Relaxed structures: Pt(001) on Sr-ended SrHfO3(010) (orthorhombic perovskite structure)

The metal film is strained to fit the substrate, and the learned potential PET-MAD placed it. DFT then relaxed the substrate's upper half and the film's two nearest planes, with the rest of the film rigid.

The substrate's slab alone (8 Hf, 24 O and 8 Sr atoms), relaxed in r2SCAN+rVV10:
40
Lattice="5.7537 5.781 0 -5.7537 5.781 0 0 0 25.9219" pbc="T T F"
O 1.328 4.439 5.5
O -4.205 7.33 5.503
O 1.549 7.33 5.503
O 1.328 10.22 5.5
Hf 0.057 2.867 5.801
Hf -2.933 5.758 5.801
Hf 2.821 5.758 5.801
Hf 0.057 8.648 5.801
O -1.362 1.368 6.042
O -1.515 4.258 6.043
O 4.238 4.258 6.043
O -1.362 7.149 6.042
O 0.405 2.977 7.725
Sr -0.032 5.629 7.725
O -3.282 5.868 7.725
O 2.471 5.868 7.725
Sr -2.844 8.519 7.725
Sr 2.909 8.519 7.725
O 0.405 8.758 7.725
Sr -0.032 11.41 7.725
O -1.185 1.202 9.551
O -1.688 4.093 9.552
O 4.065 4.093 9.552
O -1.185 6.984 9.551
Hf 0.018 2.92 9.819
Hf -2.892 5.809 9.819
Hf 2.861 5.809 9.819
Hf 0.018 8.701 9.819
O 1.714 1.733 10.037
O -4.587 4.623 10.038
O 1.167 4.623 10.038
O 1.714 7.514 10.037
Sr -0.117 0.222 11.659
Sr -2.758 3.112 11.659
Sr 2.996 3.112 11.659
Sr -0.117 6.003 11.659
O -0.337 2.755 11.81
O -2.534 5.645 11.81
O 3.22 5.645 11.81
O -0.337 8.536 11.81

The strained film alone (36 Pt atoms), relaxed in r2SCAN+rVV10:
36
Lattice="5.7537 5.781 0 -5.7537 5.781 0 0 0 25.9219" pbc="T T F"
Pt -0.068 0.409 13.969
Pt -1.985 2.336 13.969
Pt 1.85 2.336 13.969
Pt -3.903 4.263 13.969
Pt -0.068 4.263 13.969
Pt 3.768 4.263 13.969
Pt -1.986 6.19 13.969
Pt 1.85 6.19 13.969
Pt -0.068 8.117 13.969
Pt -0.067 2.337 15.947
Pt -1.985 4.264 15.947
Pt 1.85 4.264 15.947
Pt -3.903 6.191 15.947
Pt -0.067 6.191 15.947
Pt 3.768 6.191 15.947
Pt -1.985 8.118 15.947
Pt 1.851 8.118 15.947
Pt -0.067 10.045 15.947
Pt -0.067 0.412 17.948
Pt -1.985 2.339 17.948
Pt 1.851 2.339 17.948
Pt -3.903 4.266 17.948
Pt -0.067 4.266 17.948
Pt 3.769 4.266 17.948
Pt -1.985 6.193 17.948
Pt 1.851 6.193 17.948
Pt -0.067 8.12 17.948
Pt -0.067 2.339 19.911
Pt -1.985 4.266 19.911
Pt 1.851 4.266 19.911
Pt -3.903 6.193 19.911
Pt -0.067 6.193 19.911
Pt 3.769 6.193 19.911
Pt -1.985 8.12 19.911
Pt 1.851 8.12 19.911
Pt -0.067 10.047 19.911
